Relaxed structures: Pmn21 WTe2(001) on Pnma Co2Si(001)

3 cells of WTe2(001) on 4 of Co2Si(001), with [100] along [010]; the film is strained by +4.7% and +1.9% in the plane and −4.0% along its normal. The learned potential PET-MAD placed the film on the substrate, for up to three pairs of terminations. DFT then relaxed up to 6 Å on each side of the interface, with the rest of the substrate held and the rest of the film rigid, and the same atoms of each slab alone.

The interface (64 Co, 32 Si, 24 Te and 12 W atoms), relaxed in r2SCAN+rVV10:
132
Lattice="3.6593 0 0 0 19.1908 0 0 0 40.32" pbc="T T F"
Co 0.914 1.403 7.38
Co 0.914 6.2 7.38
Co 0.914 10.998 7.38
Co 0.914 15.796 7.38
Si 0.912 3.732 7.532
Si 0.912 8.529 7.532
Si 0.912 13.327 7.532
Si 0.912 18.125 7.532
Co 2.743 0.183 8.295
Co 2.743 4.981 8.295
Co 2.743 9.779 8.295
Co 2.743 14.577 8.295
Co 2.741 2.614 8.65
Co 2.741 7.412 8.65
Co 2.741 12.209 8.65
Co 2.741 17.007 8.65
Si 0.913 1.503 9.564
Si 0.913 6.301 9.564
Si 0.913 11.098 9.564
Si 0.913 15.896 9.564
Co 0.914 3.973 9.826
Co 0.914 8.771 9.826
Co 0.914 13.568 9.826
Co 0.914 18.366 9.826
Co 2.743 0.811 10.666
Co 2.743 5.609 10.666
Co 2.743 10.407 10.666
Co 2.743 15.204 10.666
Si 2.745 3.324 10.948
Si 2.745 8.122 10.948
Si 2.745 12.92 10.948
Si 2.745 17.717 10.948
Co 0.915 2.221 11.765
Co 0.915 7.018 11.765
Co 0.915 11.816 11.765
Co 0.915 16.614 11.765
Co 0.914 4.617 12.197
Co 0.914 9.415 12.197
Co 0.914 14.213 12.197
Co 0.914 19.01 12.197
Si 2.744 0.953 12.964
Si 2.744 5.751 12.964
Si 2.744 10.549 12.964
Si 2.744 15.346 12.964
Co 2.744 3.225 13.25
Co 2.744 8.023 13.25
Co 2.744 12.82 13.25
Co 2.744 17.618 13.25
Co 0.915 1.573 14.155
Co 0.915 6.37 14.155
Co 0.915 11.168 14.155
Co 0.915 15.966 14.155
Si 0.915 3.844 14.441
Si 0.915 8.642 14.441
Si 0.915 13.44 14.441
Si 0.915 18.238 14.441
Co 2.744 0.201 15.212
Co 2.744 5.002 15.208
Co 2.744 9.805 15.236
Co 2.744 14.572 15.225
Co 2.745 2.612 15.65
Co 2.745 7.408 15.651
Co 2.745 12.195 15.704
Co 2.745 16.983 15.658
Si 0.915 1.477 16.441
Si 0.915 6.273 16.443
Si 0.915 15.808 16.447
Si 0.915 11.079 16.498
Co 0.915 3.98 16.723
Co 0.915 8.781 16.745
Co 0.915 18.384 16.721
Co 0.915 13.529 16.825
Co 2.745 0.868 17.578
Co 2.745 5.629 17.563
Co 2.745 10.429 17.642
Co 2.745 15.176 17.597
Si 2.745 3.345 17.936
Si 2.745 8.116 17.911
Si 2.745 17.758 17.866
Si 2.745 12.938 18.122
Co 0.915 6.944 18.749
Co 0.915 16.63 18.698
Co 0.915 2.202 18.756
Co 0.915 11.749 18.898
Co 0.915 4.589 19.081
Co 0.916 19.039 19.081
Co 0.915 9.354 19.16
Co 0.915 14.26 19.335
Si 2.745 15.665 19.732
Si 2.745 1.054 19.829
Si 2.745 5.721 19.801
Si 2.745 10.509 19.895
Co 2.745 17.842 20.145
Co 2.745 3.352 20.25
Co 2.745 7.965 20.187
Co 2.745 12.726 20.463
Te 0.916 7.919 21.841
Te 0.916 14.112 21.826
Te 0.916 1.421 22.288
Te 2.746 11.033 22.605
Te 2.746 17.52 22.611
Te 2.747 4.473 22.72
W 2.746 7.155 23.805
W 2.746 13.531 23.804
W 0.917 9.463 24.009
W 0.917 15.814 23.967
W 2.745 0.772 24.181
W 0.918 3.055 24.37
Te 0.917 12.045 25.349
Te 0.917 5.728 25.398
Te 0.917 18.295 25.502
Te 2.746 8.845 25.923
Te 2.747 15.201 25.901
Te 2.747 2.464 26.302
Te 2.749 5.599 28.875
Te 2.749 11.996 28.875
Te 2.749 18.393 28.875
Te 0.918 2.352 29.516
Te 0.918 8.749 29.516
Te 0.918 15.146 29.516
W 0.917 6.178 30.8
W 0.917 12.575 30.8
W 0.917 18.972 30.8
W 2.747 3.931 31
W 2.747 10.328 31
W 2.747 16.725 31
Te 2.747 1.356 32.319
Te 2.747 7.753 32.319
Te 2.747 14.15 32.319
Te 0.921 4.516 32.928
Te 0.921 10.913 32.928
Te 0.921 17.31 32.928

The strained slab of Pmn21 WTe2(001) alone (24 Te and 12 W atoms), relaxed in r2SCAN+rVV10:
36
Lattice="3.6593 0 0 0 19.1908 0 0 0 24" pbc="T T F"
Te 0.91 0.797 6.583
Te 0.912 7.195 6.582
Te 0.911 13.592 6.582
Te 2.74 4.032 7.196
Te 2.741 10.429 7.195
Te 2.741 16.826 7.195
W 2.74 0.21 8.51
W 2.743 6.607 8.509
W 2.741 13.005 8.509
W 0.907 2.472 8.718
W 0.907 8.869 8.717
W 0.908 15.267 8.717
Te 0.91 5.05 9.976
Te 0.909 11.447 9.975
Te 0.909 17.843 9.976
Te 2.737 1.887 10.639
Te 2.737 8.284 10.639
Te 2.738 14.681 10.639
Te 2.747 5.277 13.399
Te 2.747 11.674 13.399
Te 2.747 18.071 13.399
Te 0.916 2.029 14.04
Te 0.916 8.426 14.04
Te 0.916 14.823 14.04
W 0.915 5.856 15.324
W 0.915 12.253 15.324
W 0.915 18.65 15.324
W 2.745 3.608 15.524
W 2.745 10.005 15.524
W 2.745 16.402 15.524
Te 2.745 1.034 16.843
Te 2.745 7.431 16.843
Te 2.745 13.828 16.843
Te 0.918 4.194 17.452
Te 0.918 10.591 17.452
Te 0.918 16.988 17.452
